Relaxed crystal structures

MgAl2Se4 (I-4), relaxed in r2SCAN+rVV10:
{"group": "I-4", "cell": {"a": 5.734, "c": 10.697}, "sites": [["Mg", "2a", 0, 0, 0], ["Al", "2b", 0, 0, 0.5], ["Al", "2c", 0, 0.5, 0.25], ["Se", "8g", 0.2659, 0.2611, 0.1343]]}

KAlSiSe4 (I222), relaxed in r2SCAN+rVV10:
{"group": "I222", "cell": {"a": 8.166, "b": 8.105, "c": 6.03}, "sites": [["K", "2a", 0, 0, 0], ["Al", "2d", 0, 0.5, 0], ["Si", "2b", 0.5, 0, 0], ["Se", "8k", 0.1551, 0.3443, 0.2636]]}

MgAl2Se4 (P-42m), relaxed in r2SCAN+rVV10:
{"group": "P-42m", "cell": {"a": 5.445, "c": 5.884}, "sites": [["Mg", "1a", 0, 0, 0], ["Al", "2f", 0.5, 0, 0.5], ["Se", "4n", 0.2681, 0.2681, 0.2553]]}

MgAl2Se4 (I-42m), relaxed in r2SCAN+rVV10:
{"group": "I-42m", "cell": {"a": 5.443, "c": 11.758}, "sites": [["Mg", "2a", 0, 0, 0], ["Al", "4d", 0, 0.5, 0.25], ["Se", "8i", 0.2688, 0.2688, 0.1276]]}

BeAl2TeSe3 (P1), relaxed in r2SCAN+rVV10:
{"group": "P1", "cell": {"a": 5.48, "b": 5.501, "c": 6.77, "alpha": 64.81, "beta": 66.38, "gamma": 89}, "sites": [["Be", "1a", 0, 0, 0], ["Al", "1a", 0.5187, 0.5185, 0.0014], ["Al", "1a", 0.7393, 0.2637, 0.5185], ["Te", "1a", 0.1319, 0.0916, 0.2721], ["Se", "1a", 0.6363, 0.6578, 0.2491], ["Se", "1a", 0.3611, 0.889, 0.7572], ["Se", "1a", 0.8967, 0.3795, 0.7577]]}

MgAl2Se4 (Pm), relaxed in r2SCAN+rVV10:
{"group": "Pm", "cell": {"a": 7.06, "b": 3.859, "c": 6.471, "beta": 89.52}, "sites": [["Mg", "1a", 0, 0, 0], ["Al", "1b", 0.5176, 0.5, 1.0141], ["Al", "1b", 0.2076, 0.5, 0.4686], ["Se", "1b", 0.2016, 0.5, 0.8548], ["Se", "1a", 0.6662, 0, 0.8534], ["Se", "1a", 0.0103, 0, 0.3953], ["Se", "1b", 0.5224, 0.5, 0.372]]}

MgAl2TeSe3 (P1), relaxed in r2SCAN+rVV10:
{"group": "P1", "cell": {"a": 5.917, "b": 5.813, "c": 6.853, "alpha": 64.08, "beta": 65.06, "gamma": 88.87}, "sites": [["Mg", "1a", 0, 0, 0], ["Al", "1a", 0.5149, 0.5182, 0.0084], ["Al", "1a", 0.7391, 0.2632, 0.5214], ["Te", "1a", 0.1393, 0.1151, 0.2923], ["Se", "1a", 0.6082, 0.6208, 0.2739], ["Se", "1a", 0.4054, 0.8834, 0.7448], ["Se", "1a", 0.8665, 0.4048, 0.7477]]}

MgAl2Se4 (Cmmm), relaxed in r2SCAN+rVV10:
{"group": "Cmmm", "cell": {"a": 7.448, "b": 11.385, "c": 3.851}, "sites": [["Mg", "2a", 0, 0, 0], ["Al", "4j", 0, 0.3557, 0.5], ["Se", "4h", 0.2604, 0, 0.5], ["Se", "4i", 0, 0.2355, 0]]}

MgAl2Se4 (P-42m), relaxed in r2SCAN+rVV10:
{"group": "P-42m", "cell": {"a": 5.488, "c": 6.133}, "sites": [["Al", "1a", 0, 0, 0], ["Al", "1c", 0, 0, 0.5], ["Mg", "1d", 0.5, 0.5, 0], ["Se", "4n", 0.2336, 0.2336, 0.2506]]}

MgAl2Se4 (P2), relaxed in r2SCAN+rVV10:
{"group": "P2", "cell": {"a": 6.238, "b": 4.268, "c": 6.201, "beta": 82.14}, "sites": [["Al", "1a", 0, -0.0495, 0], ["Al", "1b", 0, 0, 0.5], ["Mg", "1c", 0.5, 0.7094, 0], ["Se", "2e", 0.2632, 0.1837, 0.2004], ["Se", "2e", 0.2121, 0.6767, 0.7096]]}

MgAl2TeSe3 (Pnma), relaxed in r2SCAN+rVV10:
{"group": "Pnma", "cell": {"a": 13.565, "b": 7.762, "c": 6.348}, "sites": [["Al", "4a", 0, 0, 0], ["Mg", "4c", 0.2464, 0.25, 0.5235], ["Al", "4c", 0.4071, 0.25, 0.0882], ["Se", "4c", 0.4186, 0.25, 0.7138], ["Te", "4c", 0.5822, 0.25, 0.2588], ["Se", "8d", 0.3398, 0.006, 0.2646]]}

MgAl2TeSe3 (R3m), relaxed in r2SCAN+rVV10:
{"group": "R3m", "cell": {"a": 3.983, "c": 39.351}, "sites": [["Mg", "3a", 0, 0, 0], ["Al", "3a", 0, 0, 0.427], ["Al", "3a", 0, 0, 0.5729], ["Se", "3a", 0, 0, 0.3687], ["Se", "3a", 0, 0, 0.6311], ["Se", "3a", 0, 0, 0.214], ["Te", "3a", 0, 0, 0.7929]]}

MgAl2TeSe3 (P2/m), relaxed in r2SCAN+rVV10:
{"group": "P2/m", "cell": {"a": 6.886, "b": 3.988, "c": 13.336, "beta": 98.7}, "sites": [["Mg", "1a", 0, 0, 0], ["Mg", "1e", 0.5, 0.5, 0], ["Se", "2m", 0.3647, 0, 0.1056], ["Se", "2n", 0.8648, 0.5, 0.1064], ["Al", "2m", 0.408, 0, 0.2794], ["Al", "2n", 0.925, 0.5, 0.2802], ["Te", "2m", 0.7775, 0, 0.3763], ["Se", "2n", 0.2731, 0.5, 0.3566]]}
